Relaxed structures: Co2Al3Si

One point defect at a time was put into Co2Al3Si: Al-on-Si antisite; C interstitial. The perfect cell has 24 atoms. Its lattice was held, and the atoms relaxed.

Co2Al3Si (Fd-3m), relaxed in r2SCAN+rVV10:
{"group": "Fd-3m", "origin": 2, "cell": {"a": 10.599}, "sites": [["Al", "48f", 0.0747, 0.375, 0.875], ["Co", "32e", 0.0341, 0.0341, 0.2159], ["Si", "16c", 0, 0, 0]]}

A neutral Al-on-Si antisite in Co2Al3Si (Fd-3m), 24-atom cell, relaxed in r2SCAN:
{"group": "R-3m", "cell": {"a": 7.507, "c": 18.389}, "sites": [["Al", "3a", 0, 0, 0], ["Al", "18h", 0.0667, 0.5334, 0.1081], ["Al", "18h", 0.0675, 0.5338, 0.358], ["Co", "6c", 0, 0, 0.2163], ["Co", "18h", 0.0862, 0.5431, 0.7634], ["Si", "9d", 0, 0.5, 0.5]]}

A neutral Al-on-Si antisite in Co2Al3Si (Fd-3m), 24-atom cell, relaxed in PBEsol:
{"group": "R-3m", "cell": {"a": 7.509, "c": 18.394}, "sites": [["Al", "3a", 0, 0, 0], ["Al", "18h", 0.0677, 0.5339, 0.1079], ["Al", "18h", 0.0681, 0.5341, 0.3578], ["Co", "6c", 0, 0, 0.2165], ["Co", "18h", 0.0858, 0.5429, 0.7634], ["Si", "9d", 0, 0.5, 0.5]]}

A neutral Al-on-Si antisite in Co2Al3Si (Fd-3m), 24-atom cell, relaxed in r2SCAN+rVV10:
{"group": "R-3m", "cell": {"a": 7.495, "c": 18.358}, "sites": [["Al", "3a", 0, 0, 0], ["Al", "18h", 0.067, 0.5335, 0.108], ["Al", "18h", 0.0678, 0.5339, 0.3579], ["Co", "6c", 0, 0, 0.2162], ["Co", "18h", 0.0867, 0.5433, 0.7635], ["Si", "9d", 0, 0.5, 0.5]]}

A neutral C interstitial in Co2Al3Si (Fd-3m), 24-atom cell, relaxed in r2SCAN:
{"group": "R-3m", "cell": {"a": 7.507, "c": 18.389}, "sites": [["Al", "18h", 0.0688, 0.5344, 0.3581], ["Al", "18h", 0.07, 0.535, 0.1072], ["C", "3b", 0, 0, 0.5], ["Co", "6c", 0, 0, 0.2132], ["Co", "18h", 0.1006, 0.5503, 0.7599], ["Si", "3a", 0, 0, 0], ["Si", "9d", 0, 0.5, 0.5]]}

A neutral C interstitial in Co2Al3Si (Fd-3m), 24-atom cell, relaxed in PBEsol:
{"group": "R-3m", "cell": {"a": 7.509, "c": 18.394}, "sites": [["Al", "18h", 0.0699, 0.5349, 0.3578], ["Al", "18h", 0.0704, 0.5352, 0.1067], ["C", "3b", 0, 0, 0.5], ["Co", "6c", 0, 0, 0.2134], ["Co", "18h", 0.1, 0.55, 0.7599], ["Si", "3a", 0, 0, 0], ["Si", "9d", 0, 0.5, 0.5]]}

A neutral C interstitial in Co2Al3Si (Fd-3m), 24-atom cell, relaxed in r2SCAN+rVV10:
{"group": "R-3m", "cell": {"a": 7.495, "c": 18.358}, "sites": [["Al", "18h", 0.0692, 0.5346, 0.3579], ["Al", "18h", 0.0699, 0.535, 0.107], ["C", "3b", 0, 0, 0.5], ["Co", "6c", 0, 0, 0.2132], ["Co", "18h", 0.1009, 0.5504, 0.76], ["Si", "3a", 0, 0, 0], ["Si", "9d", 0, 0.5, 0.5]]}
